Relaxed crystal structures

SrCu3Sn4O12 (Im-3), relaxed in r2SCAN:
{"group": "Im-3", "cell": {"a": 7.696}, "sites": [["Sr", "2a", 0, 0, 0], ["Cu", "6b", 0, 0.5, 0.5], ["Sn", "8c", 0.25, 0.25, 0.25], ["O", "24g", 0, 0.1726, 0.3097]]}

Cu3Mg4ThO12 (Im-3), relaxed in r2SCAN:
{"group": "Im-3", "cell": {"a": 7.474}, "sites": [["Th", "2a", 0, 0, 0], ["Cu", "6b", 0, 0.5, 0.5], ["Mg", "8c", 0.25, 0.25, 0.25], ["O", "24g", 0, 0.1549, 0.3085]]}

Ca4Cu3ThO12 (Im-3), relaxed in r2SCAN:
{"group": "Im-3", "cell": {"a": 8.048}, "sites": [["Th", "2a", 0, 0, 0], ["Cu", "6b", 0, 0.5, 0.5], ["Ca", "8c", 0.25, 0.25, 0.25], ["O", "24g", 0, 0.1332, 0.3067]]}

Cu3Mg4HfO12 (Im-3), relaxed in r2SCAN:
{"group": "Im-3", "cell": {"a": 7.345}, "sites": [["Hf", "2a", 0, 0, 0], ["Cu", "6b", 0, 0.5, 0.5], ["Mg", "8c", 0.25, 0.25, 0.25], ["O", "24g", 0, 0.1507, 0.2993]]}

Cu3Mg4HfO12 (Im-3), relaxed in PBEsol:
{"group": "Im-3", "cell": {"a": 7.336}, "sites": [["Hf", "2a", 0, 0, 0], ["Cu", "6b", 0, 0.5, 0.5], ["Mg", "8c", 0.25, 0.25, 0.25], ["O", "24g", 0, 0.1507, 0.2995]]}

Cu3Cd4ThO12 (Im-3), relaxed in r2SCAN:
{"group": "Im-3", "cell": {"a": 7.813}, "sites": [["Th", "2a", 0, 0, 0], ["Cu", "6b", 0, 0.5, 0.5], ["Cd", "8c", 0.25, 0.25, 0.25], ["O", "24g", 0, 0.1505, 0.3147]]}
